Relaxed structures: amorphous SiO2/HfO2 with an oxide layer of 50% Ac and 50% Be

Each slab has the added oxide between SiO2 below and HfO2 above. Learned potentials melted, quenched and relaxed it. DFT then relaxed only its middle, for up to 12 steps.

A slab (Ac4Be4Hf24O106Si24), relaxed in r2SCAN:
162
Lattice="10.5 0 0 0 10.5 0 0 0 29" pbc="T T F"
O 0.076 7.246 5.241
O 2.615 6.814 5.417
O 3.907 4.44 5.822
O 7.717 6.801 5.77
O 5.443 2.107 5.908
O 1.752 9.341 5.883
O 6.523 4.466 5.959
Si 1.427 7.761 5.993
O 3.986 0.092 6.067
O 5.176 6.732 6.059
Si 3.738 6.014 6.25
Si 9.23 7.217 6.17
O 6.92 10.473 6.253
Si 5.208 3.607 6.385
O 9.103 8.836 6.356
Si 6.545 5.991 6.526
Si 5.449 0.635 6.587
Si 2.524 10.424 6.815
O 1.488 1.186 7.04
Si 8.323 10.082 7.024
O 9.348 0.839 7.226
O 9.539 5.99 7.214
O 10.342 3.313 7.255
O 1.266 7.563 7.609
Si 0.108 1.765 7.735
O 3.376 6.123 7.835
O 5.057 3.62 8.001
Si 10.142 4.735 8.035
O 5.37 0.556 8.206
O 6.45 5.825 8.177
O 2.964 9.984 8.333
O 7.96 9.428 8.45
O 1.083 5.178 8.646
Si 2.001 6.512 8.605
Si 5.653 4.68 9.064
Si 4.172 0.146 9.212
O 9.094 4.455 9.196
O 0.204 1.728 9.328
O 3.662 1.396 10.025
O 2.225 7.2 10.002
Si 8.41 9.153 10.028
O 6.67 3.939 10.067
O 4.642 5.482 10.086
O 4.656 9.47 10.245
Si 8.23 3.928 10.419
O 9.07 7.657 10.436
O 9.377 10.348 10.556
Si 9.884 1.404 10.692
O 8.579 2.405 10.784
O 7.129 9.169 11.01
Be 3.022 1.579 11.365
Si 1.787 7.083 11.536
Si 5.59 9.061 11.463
O 8.561 5.067 11.575
Si 4.553 6.051 11.6
O 0.424 6.183 11.719
Si 9.302 6.576 11.677
O 5.287 7.485 11.833
O 0.315 1.796 11.909
O 3.064 3.111 11.898
O 1.582 8.559 12.056
O 3.02 6.224 12.193
O 2.725 0.5 12.397
O 5.175 4.855 12.537
O 5.478 2.258 12.681
Si 4.35 3.432 12.803
O 5.533 9.987 12.823
O 8.843 7.005 13.142
Si 2.095 9.725 13.101
Ac 0.92 3.443 13.371
Si 5.784 0.936 13.601
O 0.632 10.1 13.813
O 7.356 0.891 13.967
O 9.132 2.995 14.161
O 3.016 9.04 14.194
O 3.758 3.624 14.3
Be 8.618 1.618 14.509
Ac 7.632 4.955 14.516
Ac 7.845 8.842 14.521
O 6.425 6.865 14.784
O 4.914 1.169 14.945
Si 0.476 0.341 15.216
O 1.294 1.768 15.222
O 9.399 0.604 15.5
Ac 4.193 7.556 15.524
Hf 4.312 2.733 16.007
O 2.021 6.046 16.037
O 6.015 9.322 16.033
O 9.815 5.142 16.096
Be 0.537 6.119 16.292
O 5.854 3.857 16.421
O 0.992 9.93 16.475
Be 1.43 2.432 16.614
O 9.027 8.497 16.552
O 2.539 3.441 16.753
O 4.292 6.071 17.545
O 3.779 9.18 17.648
O 4.203 1.282 17.701
Hf 9.539 9.817 17.747
O 0.86 1.55 17.758
O 0.446 6.504 17.83
Hf 5.682 9.988 17.764
O 7.719 0.406 17.939
Hf 2.469 5.285 17.962
O 7.618 5.784 17.958
Hf 2.326 10.413 18.002
Hf 9.502 4.96 18.107
Hf 5.711 4.917 18.304
O 9.035 3.117 18.843
O 0.847 4.094 18.771
O 6.33 8.529 18.846
O 1.05 9.293 18.946
O 3.856 3.987 18.956
O 6.211 3.1 19.159
O 9.177 8.521 19.272
Hf 7.66 1.719 19.461
Hf 0.447 2.319 19.533
Hf 7.567 7.238 19.501
Hf 4.344 2.185 19.552
Hf 0.553 7.464 19.585
O 2.424 1.165 19.816
O 2.181 6.258 19.807
O 5.832 0.728 19.936
O 9.442 6.029 19.947
O 9.506 0.872 19.974
O 6.051 5.92 20.016
O 0.656 2.034 21.636
O 4.147 2.034 21.635
O 7.653 2.029 21.633
O 0.659 7.281 21.616
O 4.142 7.282 21.618
O 7.653 7.275 21.614
O 7.654 4.747 21.819
O 0.654 4.752 21.828
O 4.154 4.753 21.828
O 0.657 10.006 21.818
O 4.153 10.006 21.818
O 7.654 10.002 21.812
Hf 2.404 0.625 22.116
Hf 5.905 0.619 22.11
Hf 9.406 0.619 22.111
Hf 2.404 5.869 22.107
Hf 5.905 5.863 22.102
Hf 9.404 5.863 22.102
Hf 0.654 3.282 23.223
Hf 4.154 3.283 23.222
Hf 7.654 3.28 23.219
Hf 0.656 8.529 23.203
Hf 4.153 8.531 23.204
Hf 7.655 8.528 23.198
O 2.403 1.987 23.598
O 5.905 1.984 23.588
O 9.404 1.982 23.591
O 2.404 4.431 23.641
O 5.907 4.429 23.641
O 9.401 4.427 23.64
O 2.403 7.236 23.581
O 5.903 7.235 23.569
O 9.406 7.232 23.57
O 2.405 9.679 23.635
O 5.907 9.675 23.63
O 9.403 9.672 23.628

A slab (Ac4Be4Hf24O106Si24), relaxed in r2SCAN:
162
Lattice="10.5 0 0 0 10.5 0 0 0 29" pbc="T T F"
O 3.533 9.895 5.312
O 1.272 0.677 5.401
O 3.287 2.171 5.368
O 3.229 7.18 5.662
O 9.991 2.781 5.755
Si 2.821 0.724 5.915
O 2.45 4.68 5.879
O 9.232 0.253 6.104
O 5.011 3.895 6.056
Si 0.002 1.269 6.162
O 7.404 2.807 6.212
Si 3.462 3.5 6.275
Si 3.416 8.642 6.343
Si 2.376 6.126 6.573
Si 8.826 3.444 6.683
O 0.836 6.633 6.735
O 8.62 5.064 6.782
Si 6.089 3.212 7.059
O 1.993 8.897 7.139
O 7.237 9.408 7.23
O 4.726 8.61 7.276
Si 8.752 9.887 7.404
O 3.221 0.674 7.522
O 6.768 6.92 7.476
O 9.786 8.64 7.576
O 0.48 1.343 7.722
Si 0.744 7.982 7.665
O 5.498 1.942 7.882
O 3.233 3.182 7.874
Si 7.53 5.58 7.898
Si 6.188 8.374 7.894
O 6.457 4.384 8.111
O 3.021 6.167 8.088
O 9.069 2.975 8.225
Si 3.953 1.817 8.423
O 8.807 0.345 8.723
Si 9.789 1.639 8.782
O 1.106 7.638 9.196
O 8.319 5.742 9.313
Si 2.511 6.883 9.459
O 6.151 8.432 9.528
O 3.904 1.61 9.991
O 3.651 7.906 9.951
O 10.311 1.862 10.294
Si 4.974 8.516 10.63
O 2.18 5.868 10.667
Si 8.236 5.393 10.898
O 6.499 1.635 10.966
Si 5.004 1.138 11.124
O 4.773 10.01 11.132
O 8.813 3.816 11.283
O 6.666 5.27 11.326
Si 9.895 2.659 11.626
O 9.175 6.38 11.722
O 5.216 7.639 12.057
Be 5.573 5.91 12.237
Si 2.507 6.148 12.21
O 0.753 3.133 12.375
O 4.525 1.762 12.542
O 3.927 5.41 12.528
O 9.141 1.694 12.746
O 2.696 7.713 12.659
Ac 6.788 2.954 12.933
O 1.34 5.548 13.192
Be 9.495 6.325 13.219
Si 4.146 8.024 13.384
Si 1.261 3.989 13.666
O 6.01 5.393 13.715
Be 8.58 8.376 13.759
O 0.587 0.096 13.853
O 4.342 9.518 13.906
Si 9.572 0.612 13.953
O 2.756 3.517 14.047
O 8.581 5.291 14.012
O 9.87 7.616 14.027
O 7.241 7.651 14.027
O 8.493 9.894 13.988
Ac 2.903 0.962 14.095
Si 7.275 6.085 14.502
Hf 4.098 5.014 14.687
O 4.328 7.09 14.666
O 6.664 1.409 15.042
O 0.346 3.743 14.953
O 5.303 3.567 15.304
O 9.422 1.325 15.416
Ac 6.313 9.512 15.618
Si 5.759 2.242 16.102
O 6.974 5.937 16.093
Ac 10.45 8.708 16.079
O 2.936 5.268 16.236
O 4.456 1.264 16.319
O 1.72 1.099 16.399
Hf 0.229 2.449 16.408
O 8.233 8.292 16.543
O 6.614 2.603 17.471
Hf 7.869 6.699 17.672
O 9.912 6.699 17.767
O 9.711 0.003 17.896
O 9.441 2.955 17.893
O 1.54 3.299 17.885
O 6.724 10.42 17.943
Hf 3.041 1.461 17.974
O 4.135 3.271 18.036
Hf 2.961 4.928 18.148
O 3.774 9.975 18.178
O 3.655 6.927 18.337
Hf 8.134 1.341 18.37
O 6.622 7.84 18.715
Be 3.19 8.518 18.789
O 6.576 5.166 18.914
O 1.533 8.527 18.994
O 1.596 1.168 19.351
Hf 5.687 3.329 19.374
Hf 0.167 3.425 19.502
O 1.478 5.215 19.483
Hf 5.266 6.693 19.546
Hf 0.271 6.859 19.546
Hf 0.28 10.208 19.546
Hf 5.408 10.317 19.453
O 4.313 1.492 19.83
O 6.847 1.653 19.856
O 9.534 1.52 20.02
O 4.25 4.889 19.985
O 9.528 5.019 20.003
O 9.595 8.483 20.054
O 4.316 8.565 20.066
O 5.45 3.26 21.637
O 5.451 6.762 21.633
O 5.449 10.263 21.636
O 0.203 3.255 21.653
O 0.202 6.757 21.654
O 0.201 10.253 21.651
O 2.925 3.26 21.835
O 8.176 3.263 21.842
O 2.922 6.76 21.83
O 8.178 6.765 21.842
O 2.922 10.257 21.832
O 8.175 10.266 21.843
Hf 4.042 1.509 22.118
Hf 9.293 1.513 22.137
Hf 4.041 5.012 22.117
Hf 9.293 5.013 22.138
Hf 4.041 8.51 22.115
Hf 9.293 8.515 22.136
Hf 1.462 3.256 23.232
Hf 6.703 3.264 23.225
Hf 1.461 6.758 23.232
Hf 6.703 6.764 23.222
Hf 1.46 10.255 23.23
Hf 6.701 10.265 23.225
O 0.17 1.507 23.606
O 2.612 1.506 23.649
O 5.412 1.516 23.593
O 0.165 5.005 23.61
O 2.608 5.011 23.65
O 5.41 5.017 23.591
O 0.166 8.513 23.609
O 2.61 8.504 23.65
O 5.41 8.514 23.589
O 7.853 1.516 23.66
O 7.85 5.015 23.654
O 7.85 8.516 23.655

A slab (Ac4Be4Hf24O106Si24), relaxed in r2SCAN:
162
Lattice="10.5 0 0 0 10.5 0 0 0 29" pbc="T T F"
O 6.418 1.572 5.487
O 6.151 4.342 5.513
O 4.098 6.416 5.488
O 1.29 6.825 5.533
O 9.166 7.465 5.633
O 8.534 3.008 5.66
O 7.341 9.453 5.794
O 0.769 2.7 6.059
Si 6.956 3.012 6.057
O 10.021 4.987 6.122
Si 5.498 5.743 6.121
O 6.619 6.899 6.064
O 4.811 10.078 6.052
Si 6.309 0.128 6.247
Si 2.75 7.057 6.227
Si 10.364 6.546 6.263
Si 7.791 7.989 6.347
O 2.642 0.963 6.517
Si 9.867 3.431 6.468
O 2.774 8.665 6.458
Si 3.431 10.082 6.881
Si 2.055 2.389 7.015
O 3.116 3.634 7.036
O 5.06 5.32 7.627
O 2.64 6.227 7.621
O 6.863 2.955 7.69
O 6.517 0.387 7.832
O 10.346 6.828 7.874
O 9.66 3.035 8.043
Si 3.524 4.917 7.98
O 8.091 8.083 7.955
O 3.594 10.123 8.488
O 1.585 2.335 8.574
Si 6.589 1.735 8.717
Si 9.029 7.041 8.794
O 8.13 5.674 8.968
Si 0.311 3.173 9.237
O 1.517 8.984 9.529
O 5.208 1.866 9.56
O 3.497 4.687 9.561
Si 6.609 5.89 9.553
O 5.851 7.203 9.63
O 0.672 4.657 9.684
O 7.769 1.545 9.795
Si 2.74 9.914 9.869
O 9.514 7.56 10.207
O 10.248 2.249 10.439
O 6.032 4.612 10.369
O 2.856 0.955 10.48
Ac 1.568 6.813 10.53
O 9.577 10.203 10.615
Si 9.05 1.227 10.735
Si 4.282 1.61 10.859
Si 4.47 4.498 10.854
O 3.382 9.126 11.233
Si 9.418 8.762 11.382
O 4.189 3.073 11.554
O 3.919 5.617 11.864
O 4.848 0.631 12.068
O 8.032 8.727 12.12
O 0.243 8.264 12.181
O 8.562 1.506 12.269
Si 3.784 9.93 12.606
O 2.12 6.776 13.258
O 2.569 0.275 13.368
Si 3.248 5.598 13.382
O 10.171 3.325 13.629
Be 0.689 7.668 13.588
Si 9.382 1.938 13.663
O 2.424 4.255 13.715
O 4.571 9.098 13.709
Ac 7.002 10.094 13.73
O 10.427 0.66 13.793
O 10.032 6.514 14.166
Si 1.253 10.449 14.367
O 4.41 5.851 14.476
O 1.174 8.856 14.562
O 8.177 1.752 14.705
Hf 0.584 4.692 14.823
O 7.348 6.282 14.833
O 8.566 8.665 14.91
Si 8.753 7.036 15.053
Ac 3.666 2.379 15.185
O 6.008 3.453 15.405
O 5.967 0.832 15.665
Be 6.981 2.108 15.734
Ac 3.354 7.85 15.665
O 1.663 0.634 15.793
Hf 6.028 5.296 15.969
O 1.698 3.57 16.114
O 1.37 6.356 16.095
O 9.643 4.203 16.196
Be 8.603 8.809 16.488
O 9.075 7.106 16.676
Be 8.285 3.808 16.86
O 7.684 2.39 17.247
O 4.517 5.862 17.172
O 7.336 9.343 17.211
O 4.361 1.843 17.39
O 4.521 9.233 17.405
O 9.835 9.286 17.414
O 7.429 4.987 17.457
O 1.903 8.977 17.513
Hf 5.838 0.224 17.627
Hf 0.54 7.38 17.638
Hf 0.775 0.208 17.687
O 10.302 1.964 17.698
Hf 0.569 3.812 17.774
O 10.477 5.592 18.341
O 2.286 3.826 18.81
O 2.243 7.015 18.822
O 2.17 0.589 18.998
Hf 8.67 1.874 19.01
Hf 3.704 5.647 19.017
Hf 8.561 5.86 19.02
Hf 3.372 9.011 19.046
Hf 3.524 2.196 19.122
Hf 8.352 9.092 19.087
O 7.262 0.421 19.177
O 7.366 7.388 19.222
O 9.362 3.762 19.408
O 4.646 0.3 19.515
O 9.878 0.267 19.514
O 9.866 7.595 19.481
O 4.717 3.86 19.574
O 4.585 7.411 19.594
O 3.431 2.115 21.184
O 8.681 2.115 21.187
O 3.431 5.617 21.185
O 8.681 5.616 21.187
O 3.432 9.115 21.184
O 8.681 9.113 21.186
O 0.709 2.112 21.387
O 5.96 2.114 21.383
O 0.709 5.612 21.385
O 5.96 5.613 21.381
O 0.71 9.113 21.384
O 5.959 9.115 21.381
Hf 4.849 0.365 21.669
Hf 10.098 0.36 21.672
Hf 4.848 3.865 21.668
Hf 10.097 3.861 21.673
Hf 4.847 7.364 21.667
Hf 10.097 7.362 21.672
Hf 2.184 2.112 22.772
Hf 7.434 2.113 22.772
Hf 2.185 5.611 22.772
Hf 7.434 5.613 22.772
Hf 2.186 9.11 22.771
Hf 7.433 9.113 22.771
O 3.482 0.363 23.141
O 8.73 0.362 23.144
O 3.48 3.864 23.14
O 8.73 3.865 23.146
O 3.481 7.364 23.143
O 8.73 7.364 23.146
O 1.04 0.361 23.197
O 6.289 0.364 23.194
O 1.039 3.862 23.2
O 6.289 3.865 23.195
O 1.041 7.362 23.197
O 6.289 7.364 23.194

A slab (Ac4Be4Hf24O106Si24), relaxed in r2SCAN:
162
Lattice="10.5 0 0 0 10.5 0 0 0 29" pbc="T T F"
O 2.559 4.74 5.43
O 4.433 6.752 5.443
O 5.259 4.156 5.499
O 10.474 4.151 5.767
Si 4.066 5.213 5.877
O 2.59 8.597 5.876
O 5.133 9.379 5.939
O 5.955 1.586 5.984
O 7.864 3.404 6.177
O 10.284 9.016 6.154
Si 4.122 8.143 6.283
Si 6.244 3.152 6.364
Si 1.242 4.993 6.381
O 0.971 6.608 6.413
O 7.634 10.082 6.441
Si 6.064 0.06 6.598
Si 1.165 8.214 6.584
Si 9.262 3.897 6.842
Si 8.955 9.348 7.08
O 3.843 5.244 7.476
O 9.126 5.378 7.483
O 8.441 7.936 7.654
O 5.896 3.523 7.91
O 1.379 4.453 7.933
O 4.256 7.725 7.881
O 5.434 0.229 8.098
O 9.848 2.943 8.056
O 1.408 8.662 8.117
O 6.817 6.023 8.257
Si 8.358 6.497 8.334
O 9.446 10.3 8.294
Si 3.867 6.323 8.67
Si 0.545 3.571 9.03
Si 6.134 4.733 8.971
O 2.55 6.477 9.521
Si 5.197 0.507 9.634
O 1.036 0.245 9.703
O 4.875 5.49 9.682
Si 1.397 9.116 9.677
Si 9.934 10.361 9.833
O 3.79 1.239 9.867
O 1.58 2.672 9.852
O 8.871 6.533 9.87
O 6.446 1.373 10.188
O 7.038 4.182 10.182
O 10.314 4.393 10.193
O 10.373 8.823 10.318
O 5.182 9.573 10.385
O 2.64 8.846 10.685
O 8.946 0.717 10.804
Si 2.813 2.161 10.782
Si 9.673 5.647 10.959
Si 7.493 1.229 11.394
O 3.567 3.402 11.407
Si 4.127 8.85 11.36
Ac 2.935 5.603 11.639
Si 7.218 4.268 11.784
O 0.38 6.323 11.762
O 4.658 7.415 11.794
O 2.361 1.276 12.124
O 8.633 5.069 12.096
O 7.595 2.691 12.197
O 6.949 0.263 12.555
O 6.132 5.03 12.668
O 4.066 9.833 12.711
Be 5.56 6.627 13.021
Be 0.507 6.994 13.111
Be 5.567 0.056 13.319
Si 3.36 0.749 13.272
O 6.815 7.447 13.536
O 4.767 1.495 13.596
O 1.948 7.114 13.575
O 9.788 7.332 13.973
O 4.412 6.392 14.13
O 0.367 9.886 14.285
Si 6.824 8.544 14.692
Si 9.815 8.744 14.719
O 5.858 9.816 14.671
O 2.689 0.65 14.753
Ac 7.671 1.419 14.829
Si 3.003 6.795 14.765
O 8.312 9.337 14.773
Ac 8.118 5.38 14.968
O 9.322 3.017 15.194
O 2.538 5.446 15.564
O 6.391 3.235 15.703
Ac 3.895 3.092 15.793
O 2.903 8.116 15.808
Hf 1.586 9.934 15.91
O 6.797 7.684 16.064
O 10.25 5.266 16.164
O 10.393 8.575 16.248
Be 1.283 5.3 16.518
Hf 9.987 3.412 17.036
O 1.066 0.947 17.117
O 5.265 1.361 17.392
O 1.484 3.89 17.366
O 8.114 4.418 17.386
O 8.412 1.731 17.529
O 4.833 3.912 17.731
O 1.448 6.476 17.745
O 4.904 6.532 17.696
Hf 6.623 2.989 17.821
Hf 3.241 7.644 17.881
O 8.484 7.114 17.953
Hf 6.48 7.904 18.034
O 1.803 9.141 18.057
Hf 10.344 7.857 18.157
O 4.633 9.036 18.332
O 7.045 9.715 18.677
Hf 5.065 0.365 19.05
O 9.971 9.603 19.031
Hf 1.288 0.398 19.075
O 10.037 4.202 19.096
Hf 8.489 0.539 19.188
Hf 8.392 5.431 19.213
Hf 1.432 5.024 19.28
Hf 4.796 5.173 19.295
O 3.17 1.012 19.515
O 6.69 4.256 19.464
O 6.687 1.59 19.657
O 10.245 1.55 19.697
O 3.119 4.152 19.679
O 3.163 6.742 19.688
O 6.632 6.787 19.706
O 10.255 6.653 19.761
O 1.43 0.309 21.349
O 4.928 0.31 21.349
O 8.431 0.31 21.349
O 1.428 5.56 21.348
O 4.929 5.561 21.348
O 8.431 5.56 21.346
O 1.429 2.835 21.541
O 4.929 2.836 21.543
O 8.427 2.836 21.541
O 1.428 8.087 21.539
O 4.929 8.087 21.542
O 8.429 8.086 21.541
Hf 3.179 1.72 21.832
Hf 6.678 1.721 21.832
Hf 10.177 1.72 21.831
Hf 3.178 6.972 21.83
Hf 6.678 6.972 21.83
Hf 10.178 6.971 21.83
Hf 1.429 4.306 22.93
Hf 4.929 4.307 22.931
Hf 8.429 4.307 22.931
Hf 1.429 9.556 22.931
Hf 4.93 9.557 22.933
Hf 8.43 9.556 22.933
O 6.679 0.349 23.306
O 3.179 0.35 23.307
O 10.18 0.351 23.306
O 3.178 5.601 23.304
O 6.681 5.6 23.304
O 10.178 5.601 23.304
O 3.179 3.16 23.357
O 6.678 3.159 23.359
O 10.178 3.159 23.354
O 3.178 8.409 23.356
O 6.679 8.408 23.358
O 10.179 8.409 23.355

A slab (Ac4Be4Hf24O106Si24), relaxed in r2SCAN:
162
Lattice="10.5 0 0 0 10.5 0 0 0 29" pbc="T T F"
O 8.712 0.802 5.396
O 0.924 1.578 5.51
O 3.571 0.845 5.562
O 9.361 3.34 5.638
O 3.072 6.178 5.551
O 2.744 3.464 5.651
O 8.337 8.736 5.837
O 6.132 10.405 5.794
Si 9.87 1.815 5.975
O 0.664 5.128 5.959
O 8.807 6.131 6.047
O 4.128 8.732 6.021
Si 2.43 1.911 6.079
Si 7.721 10.218 6.139
Si 2.249 4.91 6.2
Si 4.583 10.281 6.32
Si 9.651 4.77 6.381
Si 3.612 7.319 6.607
Si 8.448 7.494 6.877
O 4.711 6.505 7.486
O 9.931 1.533 7.579
O 7.008 7.413 7.571
O 2.352 7.602 7.617
O 2.51 1.845 7.706
O 2.392 4.998 7.824
O 7.852 10.403 7.751
O 4.439 0.126 7.923
O 9.295 4.494 7.954
O 7.606 2.42 8.248
O 9.434 7.773 8.155
O 6.715 4.896 8.335
Si 6.062 6.389 8.346
Si 8.604 1.15 8.432
Si 3.667 1.329 8.725
Si 7.96 3.932 8.706
Si 2.115 6.365 8.656
O 4.771 2.489 9.101
O 0.707 6.417 9.414
Si 9.831 7.226 9.604
O 3.212 6.726 9.832
O 5.902 6.916 9.819
O 8.925 0.836 9.975
O 8.764 6.194 10.227
O 3.192 1.123 10.265
O 8.11 3.813 10.332
Si 4.158 2.415 10.692
O 9.82 8.407 10.699
O 3.269 3.73 10.994
Si 8.409 5.054 11.336
Si 6.305 7.032 11.336
Si 3.229 7.057 11.402
Si 8.872 1.088 11.581
O 7.204 8.35 11.586
O 7.37 1.453 12.035
O 4.958 2.087 12.04
O 7.037 5.716 11.988
O 2.239 5.903 12
O 4.802 6.997 12.026
O 2.676 8.429 12.004
Si 8.81 8.598 11.979
O 10.013 2.043 12.1
Si 2.725 4.401 12.367
O 9.565 4.695 12.387
O 9.045 10.156 12.385
Be 10.472 3.399 12.485
Si 6.247 1.985 13.048
O 1.429 3.671 13.019
O 9.1 7.733 13.261
O 3.853 4.493 13.505
O 6.696 3.388 13.673
Si 2.571 8.543 13.671
O 1.096 9.03 13.997
O 3.84 9.463 14.112
O 5.912 0.995 14.337
Ac 0.219 6.261 14.28
O 2.856 7.093 14.371
Ac 5.224 6.354 14.586
Ac 9.779 10.088 15.083
O 9.056 2.352 15.298
Ac 2.834 3.209 15.336
O 8.4 5.492 15.339
Hf 7.632 3.692 15.44
Hf 4.891 10.225 15.512
O 0.607 4.241 15.885
O 5.54 4.452 15.948
O 5.923 8.51 15.871
O 9.747 7.731 16.019
O 3.3 0.87 16.055
O 0.87 1.491 16.062
Be 10.306 2.756 16.208
Be 8.669 6.53 16.512
O 1.429 9.533 16.776
Si 1.905 0.568 16.902
O 7.458 3.438 17.433
O 7.154 6.487 17.478
O 2.408 3.509 17.599
O 9.403 9.773 17.613
O 4.522 6.425 17.724
O 1.651 6.466 17.672
O 4.7 9.834 17.691
O 10.012 2.974 17.798
O 9.622 6.193 17.81
Hf 5.758 8.035 17.905
Hf 0.317 8.128 17.865
Hf 0.653 4.661 18.041
Hf 5.845 4.652 17.991
O 5.002 2.756 18.121
O 2.248 0.891 18.476
Be 5.661 1.538 18.831
O 7.141 1.146 18.963
Hf 8.562 2.95 19.165
Hf 3.037 6.47 19.221
O 2.024 8.385 19.21
O 7.237 8.373 19.217
Hf 3.305 3.025 19.264
Hf 8.33 6.425 19.328
Hf 3.386 9.857 19.311
Hf 8.476 10.106 19.294
O 7.208 4.747 19.535
O 1.974 4.743 19.642
O 4.478 4.718 19.669
O 4.535 8.129 19.715
O 9.783 8.14 19.69
O 4.5 1.13 19.825
O 9.615 1.213 19.822
O 9.758 4.664 19.756
O 3.323 2.93 21.404
O 8.577 2.948 21.403
O 3.328 6.419 21.41
O 8.58 6.448 21.402
O 3.322 9.942 21.413
O 8.575 9.937 21.411
O 0.6 2.941 21.605
O 5.852 2.939 21.591
O 0.607 6.442 21.602
O 5.853 6.435 21.593
O 0.601 9.938 21.618
O 5.847 9.94 21.607
Hf 4.731 1.191 21.893
Hf 9.988 1.191 21.896
Hf 4.732 4.685 21.887
Hf 9.987 4.694 21.889
Hf 4.739 8.185 21.891
Hf 9.987 8.189 21.901
Hf 2.071 2.937 22.992
Hf 7.316 2.943 22.984
Hf 2.071 6.433 22.994
Hf 7.321 6.439 22.984
Hf 2.072 9.937 23.001
Hf 7.319 9.941 22.992
O 0.921 1.192 23.426
O 3.362 1.19 23.37
O 6.169 1.196 23.417
O 8.607 1.197 23.358
O 0.918 4.691 23.422
O 3.361 4.677 23.364
O 6.166 4.69 23.413
O 8.608 4.698 23.354
O 0.923 8.183 23.431
O 3.363 8.181 23.358
O 6.172 8.187 23.415
O 8.611 8.19 23.367

A slab (Ac4Be4Hf24O106Si24), relaxed in r2SCAN:
162
Lattice="10.5 0 0 0 10.5 0 0 0 29" pbc="T T F"
O 4.519 5.859 5.378
O 6.736 7.377 5.516
O 4.384 8.617 5.479
O 4.951 3.143 5.712
O 5.227 0.574 5.914
O 8.844 5.83 5.855
Si 5.155 7.275 5.9
O 8.979 3.137 6.054
O 2.621 10.382 6.166
O 0.638 4.596 6.311
Si 4.517 4.554 6.368
Si 4.161 9.939 6.386
Si 8.043 7.101 6.451
O 9.036 8.365 6.513
O 8.569 0.456 6.56
O 1.422 2.11 6.621
Si 9.541 4.578 6.57
Si 5.426 1.963 6.729
Si 8.461 1.982 7.075
O 3.075 4.313 7.062
Si 1.598 0.597 7.202
Si 1.624 3.633 7.176
O 6.899 2.22 7.295
Si 9.264 9.726 7.35
O 0.322 10.137 7.394
O 5.689 4.797 7.475
O 5.017 7.252 7.527
O 7.51 6.721 7.949
O 4.37 9.854 8.025
O 4.508 1.939 8.083
O 9.303 4.631 8.204
Si 6.006 6.187 8.248
O 9.339 2.092 8.457
O 2.257 0.732 8.68
O 1.1 3.578 8.729
O 8.564 9.489 8.817
Si 3.866 0.668 8.866
Si 10.008 3.449 9.089
O 5.768 6.035 9.826
Si 8.613 8.785 10.278
O 3.963 0.643 10.489
O 9.927 3.547 10.637
O 9.888 7.831 10.641
O 7.273 7.96 10.587
Si 6.878 6.406 10.946
O 8.065 5.382 11.045
O 8.706 9.987 11.422
O 1.782 2.025 11.7
Si 3.127 1.089 11.813
Ac 8.662 2.107 11.803
O 6.444 2.587 11.831
O 1.402 6.845 12.06
Si 10.396 7.348 12.115
O 3.765 6.303 12.346
Be 8.58 5.256 12.459
O 6.314 6.385 12.486
O 4.088 2.034 12.712
O 2.677 10.361 12.798
Si 5.661 1.975 13.05
O 2.158 4.347 12.993
Si 2.348 5.958 13.046
O 9.632 6.226 12.976
Si 1.464 2.897 13.067
O 10.187 8.655 13.132
Si 8.881 9.628 13.053
Si 4.966 6.821 13.247
O 6.079 0.378 13.255
O 10.404 3.076 13.346
O 4.955 8.419 13.493
O 7.581 8.783 13.509
O 8.212 4.227 13.58
O 8.971 0.503 13.846
Si 6.13 9.418 13.951
Be 9.656 4.075 14.249
O 2.013 1.962 14.32
Si 2.453 0.305 14.369
O 5.943 2.693 14.489
O 4.968 5.99 14.641
O 2.284 6.428 14.591
Hf 6.791 4.922 14.994
O 1.214 10.12 15.145
O 3.754 0.316 15.279
O 7.821 6.374 15.502
O 6.223 9.597 15.548
O 10.099 4.585 15.61
Ac 10.198 7.057 15.593
Ac 7.745 1.055 16.015
Ac 3.957 2.579 16.116
O 7.761 3.613 16.337
Hf 3.539 6.226 16.394
Be 9.38 3.777 16.717
O 5.4 4.721 16.74
O 2.572 4.494 16.812
Be 5.522 9.044 16.792
Hf 0.788 0.39 16.95
O 9.533 9.842 16.894
O 1.952 7.355 16.984
O 9.776 2.14 17.076
O 4.989 7.611 17.077
O 2.052 1.903 17.584
O 5.888 2.112 17.684
O 9.255 7.446 17.886
Hf 6.812 4.14 18.071
O 5.938 9.642 18.154
O 1.994 9.805 18.165
O 9.047 4.34 18.297
O 3.447 6.037 18.665
Hf 2.217 4.42 18.789
Hf 9.214 9.385 18.841
O 8.037 0.601 18.869
Hf 2.126 7.745 18.922
O 6.992 5.927 18.972
Hf 5.722 7.657 19.012
O 0.091 0.571 19.125
Hf 9.376 2.255 19.125
O 0.765 5.876 19.161
Hf 5.982 0.96 19.277
Hf 9.267 6.163 19.291
Hf 2.312 1.096 19.391
O 4.112 0.509 19.565
O 3.561 3.18 19.602
O 7.371 2.942 19.684
O 0.639 3.128 19.697
O 3.953 8.334 19.702
O 0.312 8.424 19.721
O 7.562 8.435 19.707
O 2.206 1.861 21.311
O 5.699 1.859 21.312
O 9.193 1.859 21.313
O 2.203 7.117 21.286
O 5.696 7.113 21.29
O 9.195 7.114 21.287
O 2.203 4.388 21.496
O 5.699 4.386 21.507
O 9.199 4.385 21.502
O 2.205 9.644 21.484
O 5.708 9.642 21.487
O 9.203 9.643 21.485
Hf 0.451 3.273 21.794
Hf 3.95 3.27 21.798
Hf 7.448 3.271 21.8
Hf 0.454 8.528 21.765
Hf 3.955 8.525 21.766
Hf 7.453 8.524 21.769
Hf 2.206 0.604 22.889
Hf 5.706 0.603 22.891
Hf 9.204 0.603 22.89
Hf 2.202 5.866 22.875
Hf 5.699 5.866 22.882
Hf 9.2 5.865 22.877
O 0.45 7.157 23.236
O 3.948 7.157 23.244
O 7.448 7.158 23.245
O 0.453 1.899 23.264
O 3.952 1.897 23.273
O 7.448 1.9 23.274
O 0.453 4.718 23.311
O 3.947 4.715 23.319
O 7.451 4.718 23.317
O 0.455 9.955 23.303
O 3.957 9.954 23.303
O 7.457 9.954 23.308
